Relaxed structures from a DFT study of these cases:
- Sn in place of one Si atom in the top plane of the Si-terminated NbSi2(10-12) surface
- Sn in place of one Si atom 0.4 Å below the Si-terminated NbSi2(10-12) surface
- Sn in place of one Si atom 1.9 Å below the Si-terminated NbSi2(10-12) surface
- Sn in place of one Si atom 4.1 Å below the Si-terminated NbSi2(10-12) surface

They can include metastable forms, forms that only their symmetry keeps from distorting, and reference structures, such as a clean host or a free molecule. Many lattices were held, and may come from another functional. Learned potentials proposed many of the starting structures, and made any amorphous part.

A slab (24 Nb, 51 Si and 1 Sn atoms), relaxed in rev-vdW-DF2 with the first 24 atoms held:
76
Lattice="9.6135 0 0 0 10.6258 0 0 0 23.9" pbc="T T F"
Si 1.15 6.619 5.537
Si 5.957 6.619 5.537
Si 3.553 10.208 5.5
Si 8.36 10.208 5.5
Si 2.403 2.51 5.987
Si 7.21 2.51 5.987
Si 3.657 5.579 6.362
Si 8.464 5.579 6.362
Nb 1.202 9.098 6.381
Nb 6.008 9.098 6.381
Nb 0 1.47 6.812
Nb 4.807 1.47 6.812
Nb 1.202 4.468 7.243
Nb 6.008 4.468 7.243
Si 3.657 7.987 7.262
Si 8.464 7.987 7.262
Si 2.403 0.43 7.637
Si 7.21 0.43 7.637
Si 3.553 3.358 8.124
Si 8.36 3.358 8.124
Si 1.15 6.947 8.087
Si 5.957 6.947 8.087
Si 0 9.874 8.573
Si 4.807 9.874 8.573
Si 1.251 2.304 8.93
Si 6.058 2.305 8.934
Nb 3.594 5.831 8.973
Nb 8.398 5.832 8.977
Nb 2.39 8.823 9.412
Nb 7.196 8.822 9.412
Nb 3.599 1.2 9.837
Nb 8.406 1.2 9.833
Si 1.244 4.713 9.827
Si 6.05 4.714 9.831
Si 4.794 7.799 10.22
Si 9.6 7.797 10.218
Si 1.136 0.094 10.722
Si 5.942 0.095 10.724
Si 3.555 3.692 10.698
Si 8.357 3.693 10.705
Si 2.384 6.617 11.152
Si 7.189 6.61 11.162
Nb 1.205 2.583 11.549
Nb 6.014 2.586 11.562
Si 3.65 9.695 11.556
Si 8.456 9.69 11.555
Nb 0.001 5.609 11.972
Nb 4.808 5.601 11.984
Si 3.67 1.486 12.444
Si 8.478 1.474 12.43
Nb 1.176 8.572 12.406
Nb 5.983 8.566 12.415
Si 7.199 4.55 12.839
Si 2.382 4.553 12.795
Si 1.176 0.395 13.339
Si 5.977 0.383 13.344
Si 3.527 7.467 13.263
Si 8.335 7.464 13.273
Si 9.605 3.338 13.785
Si 4.797 3.362 13.798
Nb 3.567 9.932 14.131
Nb 8.381 9.934 14.131
Si 1.187 6.482 14.295
Si 5.991 6.458 14.305
Nb 2.4 2.345 14.508
Nb 7.228 2.303 14.5
Nb 3.56 5.324 14.94
Nb 8.452 5.323 14.946
Si 1.201 8.973 15.033
Si 6.003 8.956 15.038
Si 0.059 1.33 15.307
Si 4.861 1.331 15.299
Si 1.167 4.391 15.693
Si 3.859 7.755 15.656
Si 8.711 7.753 15.665
Sn 5.951 4.335 16.17

A slab (24 Nb, 51 Si and 1 Sn atoms), relaxed in rev-vdW-DF2 with the first 24 atoms held:
76
Lattice="9.6135 0 0 0 10.6258 0 0 0 23.9" pbc="T T F"
Si 1.15 6.619 5.537
Si 5.957 6.619 5.537
Si 3.553 10.208 5.5
Si 8.36 10.208 5.5
Si 2.403 2.51 5.987
Si 7.21 2.51 5.987
Si 3.657 5.579 6.362
Si 8.464 5.579 6.362
Nb 1.202 9.098 6.381
Nb 6.008 9.098 6.381
Nb 0 1.47 6.812
Nb 4.807 1.47 6.812
Nb 1.202 4.468 7.243
Nb 6.008 4.468 7.243
Si 3.657 7.987 7.262
Si 8.464 7.987 7.262
Si 2.403 0.43 7.637
Si 7.21 0.43 7.637
Si 3.553 3.358 8.124
Si 8.36 3.358 8.124
Si 1.15 6.947 8.087
Si 5.957 6.947 8.087
Si 0 9.874 8.573
Si 4.807 9.874 8.573
Si 1.249 2.301 8.935
Si 6.059 2.302 8.93
Nb 3.593 5.832 8.975
Nb 8.402 5.832 8.974
Nb 2.389 8.824 9.411
Nb 7.195 8.823 9.41
Nb 3.598 1.199 9.833
Nb 8.407 1.198 9.844
Si 1.244 4.711 9.827
Si 6.051 4.712 9.826
Si 4.791 7.801 10.216
Si 9.601 7.798 10.22
Si 1.137 0.091 10.735
Si 5.942 0.093 10.723
Si 3.554 3.692 10.695
Si 8.362 3.687 10.7
Si 2.38 6.622 11.152
Si 7.191 6.616 11.152
Nb 6.012 2.582 11.548
Nb 1.206 2.582 11.558
Si 3.643 9.693 11.561
Si 8.454 9.684 11.551
Nb 0 5.603 11.969
Nb 4.807 5.611 11.966
Si 3.661 1.475 12.43
Nb 1.174 8.572 12.412
Nb 5.981 8.568 12.409
Si 8.478 1.457 12.471
Si 2.383 4.568 12.795
Si 7.191 4.559 12.794
Si 5.978 0.393 13.336
Si 8.328 7.447 13.269
Si 3.523 7.463 13.27
Si 1.142 0.417 13.385
Si 9.605 3.327 13.79
Si 4.795 3.353 13.774
Nb 3.565 9.929 14.139
Nb 8.35 9.893 14.119
Si 1.172 6.479 14.296
Si 5.979 6.476 14.3
Nb 2.44 2.373 14.496
Nb 7.17 2.364 14.498
Nb 3.595 5.315 14.939
Nb 8.402 5.292 14.947
Si 1.17 8.991 15.034
Si 5.994 8.96 15.037
Si 4.856 1.341 15.296
Si 1.174 4.399 15.689
Si 5.959 4.398 15.692
Si 3.867 7.746 15.668
Si 8.673 7.722 15.664
Sn 0.082 1.311 15.825

A slab (24 Nb, 51 Si and 1 Sn atoms), relaxed in rev-vdW-DF2 with the first 24 atoms held:
76
Lattice="9.6135 0 0 0 10.6258 0 0 0 23.9" pbc="T T F"
Si 1.15 6.619 5.537
Si 5.957 6.619 5.537
Si 3.553 10.208 5.5
Si 8.36 10.208 5.5
Si 2.403 2.51 5.987
Si 7.21 2.51 5.987
Si 3.657 5.579 6.362
Si 8.464 5.579 6.362
Nb 1.202 9.098 6.381
Nb 6.008 9.098 6.381
Nb 0 1.47 6.812
Nb 4.807 1.47 6.812
Nb 1.202 4.468 7.243
Nb 6.008 4.468 7.243
Si 3.657 7.987 7.262
Si 8.464 7.987 7.262
Si 2.403 0.43 7.637
Si 7.21 0.43 7.637
Si 3.553 3.358 8.124
Si 8.36 3.358 8.124
Si 1.15 6.947 8.087
Si 5.957 6.947 8.087
Si 0 9.874 8.573
Si 4.807 9.874 8.573
Si 1.253 2.305 8.935
Si 6.059 2.307 8.921
Nb 3.594 5.831 8.98
Nb 8.403 5.832 8.977
Nb 2.389 8.824 9.412
Nb 7.197 8.821 9.413
Nb 3.599 1.197 9.837
Nb 8.401 1.199 9.84
Si 1.249 4.715 9.834
Si 6.05 4.716 9.828
Si 4.799 7.796 10.222
Si 9.601 7.798 10.218
Si 1.128 0.09 10.725
Si 5.935 0.082 10.716
Si 3.557 3.69 10.718
Si 8.37 3.694 10.697
Si 2.385 6.62 11.162
Si 7.188 6.623 11.157
Nb 6.036 2.563 11.514
Nb 1.201 2.586 11.565
Si 3.644 9.665 11.562
Si 8.452 9.69 11.56
Nb 0.002 5.616 11.973
Nb 4.805 5.634 11.965
Si 3.596 1.413 12.425
Nb 1.167 8.566 12.414
Nb 5.981 8.571 12.43
Si 8.471 1.48 12.452
Si 2.357 4.58 12.848
Si 7.224 4.563 12.791
Si 1.139 0.381 13.342
Si 5.991 0.422 13.293
Si 3.507 7.458 13.318
Si 8.318 7.463 13.281
Si 9.606 3.331 13.811
Sn 4.81 3.338 13.891
Nb 3.567 9.94 14.14
Nb 8.37 9.926 14.144
Si 1.163 6.498 14.323
Si 5.965 6.475 14.297
Nb 2.326 2.288 14.545
Nb 7.28 2.307 14.587
Nb 8.405 5.313 14.957
Nb 3.551 5.408 15.047
Si 1.195 8.988 15.042
Si 5.995 9.047 15.068
Si 0.055 1.31 15.348
Si 5.072 1.014 15.46
Si 1.153 4.395 15.705
Si 8.702 7.747 15.671
Si 3.963 7.8 15.711
Si 6.049 4.58 15.895

A slab (24 Nb, 51 Si and 1 Sn atoms), relaxed in rev-vdW-DF2 with the first 24 atoms held:
76
Lattice="9.6135 0 0 0 10.6258 0 0 0 23.9" pbc="T T F"
Si 1.15 6.619 5.537
Si 5.957 6.619 5.537
Si 3.553 10.208 5.5
Si 8.36 10.208 5.5
Si 2.403 2.51 5.987
Si 7.21 2.51 5.987
Si 3.657 5.579 6.362
Si 8.464 5.579 6.362
Nb 1.202 9.098 6.381
Nb 6.008 9.098 6.381
Nb 0 1.47 6.812
Nb 4.807 1.47 6.812
Nb 1.202 4.468 7.243
Nb 6.008 4.468 7.243
Si 3.657 7.987 7.262
Si 8.464 7.987 7.262
Si 2.403 0.43 7.637
Si 7.21 0.43 7.637
Si 3.553 3.358 8.124
Si 8.36 3.358 8.124
Si 1.15 6.947 8.087
Si 5.957 6.947 8.087
Si 0 9.874 8.573
Si 4.807 9.874 8.573
Si 1.249 2.305 8.925
Si 6.052 2.308 8.94
Nb 3.597 5.831 8.975
Nb 8.41 5.833 8.974
Nb 2.393 8.825 9.415
Nb 7.204 8.823 9.419
Nb 3.591 1.187 9.842
Nb 8.406 1.204 9.833
Si 1.244 4.711 9.828
Si 6.06 4.725 9.815
Si 4.796 7.804 10.23
Si 9.6 7.802 10.219
Si 1.134 0.082 10.731
Si 5.949 0.103 10.672
Si 3.592 3.662 10.706
Si 8.346 3.7 10.697
Si 2.377 6.606 11.152
Si 7.197 6.618 11.166
Nb 1.196 2.573 11.54
Nb 6.018 2.57 11.547
Si 3.639 9.712 11.581
Si 8.458 9.701 11.58
Nb 4.803 5.627 11.921
Nb 9.612 5.598 11.98
Si 8.47 1.474 12.436
Nb 1.19 8.554 12.407
Nb 5.998 8.589 12.438
Si 3.632 1.498 12.473
Si 2.467 4.498 12.764
Si 7.129 4.543 12.83
Si 5.893 0.491 13.152
Si 3.549 7.447 13.259
Si 8.363 7.487 13.267
Si 1.212 0.364 13.377
Si 9.58 3.365 13.75
Si 5.976 6.371 14.186
Nb 3.629 9.872 14.167
Nb 8.33 9.958 14.185
Si 1.264 6.477 14.257
Nb 2.336 2.406 14.505
Nb 7.183 2.37 14.51
Nb 3.668 5.139 14.929
Nb 8.453 5.353 14.935
Si 1.193 8.938 15.038
Si 6.022 8.701 15.116
Si 0.01 1.423 15.264
Si 5.776 0.448 15.484
Si 1.155 4.461 15.676
Si 3.859 7.594 15.68
Si 8.569 7.787 15.695
Si 6.184 4.554 15.811
Sn 4.532 2.615 16.478

A slab (24 Nb, 51 Si and 1 Sn atoms), relaxed in rev-vdW-DF2 with the first 24 atoms held:
76
Lattice="9.6135 0 0 0 10.6258 0 0 0 23.9" pbc="T T F"
Si 1.15 6.619 5.537
Si 5.957 6.619 5.537
Si 3.553 10.208 5.5
Si 8.36 10.208 5.5
Si 2.403 2.51 5.987
Si 7.21 2.51 5.987
Si 3.657 5.579 6.362
Si 8.464 5.579 6.362
Nb 1.202 9.098 6.381
Nb 6.008 9.098 6.381
Nb 0 1.47 6.812
Nb 4.807 1.47 6.812
Nb 1.202 4.468 7.243
Nb 6.008 4.468 7.243
Si 3.657 7.987 7.262
Si 8.464 7.987 7.262
Si 2.403 0.43 7.637
Si 7.21 0.43 7.637
Si 3.553 3.358 8.124
Si 8.36 3.358 8.124
Si 1.15 6.947 8.087
Si 5.957 6.947 8.087
Si 0 9.874 8.573
Si 4.807 9.874 8.573
Si 1.256 2.312 8.934
Si 6.062 2.312 8.934
Nb 3.594 5.829 8.978
Nb 8.396 5.832 8.979
Nb 2.395 8.82 9.416
Nb 7.17 8.805 9.356
Nb 3.603 1.205 9.84
Nb 8.412 1.244 9.823
Si 1.245 4.715 9.838
Si 6.051 4.718 9.837
Si 0.047 7.736 10.204
Si 4.798 7.793 10.226
Si 1.21 0.126 10.712
Si 5.9 0.089 10.717
Si 3.56 3.691 10.707
Si 8.361 3.715 10.706
Si 2.4 6.597 11.168
Si 7.192 6.624 11.176
Nb 1.21 2.592 11.572
Nb 6.015 2.582 11.563
Si 3.646 9.687 11.57
Sn 8.421 9.684 11.63
Nb 0.006 5.613 11.999
Nb 4.817 5.596 11.991
Nb 1.237 8.541 12.447
Si 3.671 1.476 12.459
Si 8.472 1.611 12.466
Nb 5.921 8.537 12.468
Si 2.394 4.557 12.82
Si 7.199 4.56 12.83
Si 3.525 7.435 13.308
Si 1.182 0.384 13.381
Si 6 0.383 13.38
Si 8.31 7.426 13.381
Si 4.81 3.336 13.808
Si 0.015 3.355 13.837
Nb 3.573 9.917 14.146
Si 1.181 6.469 14.338
Si 5.983 6.464 14.34
Nb 8.383 9.929 14.339
Nb 2.41 2.35 14.533
Nb 7.205 2.354 14.553
Nb 3.603 5.295 14.969
Nb 8.413 5.293 14.991
Si 1.229 8.948 15.08
Si 5.98 8.981 15.104
Si 4.859 1.314 15.325
Si 0.074 1.339 15.352
Si 1.188 4.4 15.736
Si 5.969 4.389 15.725
Si 3.889 7.738 15.701
Si 8.727 7.706 15.765
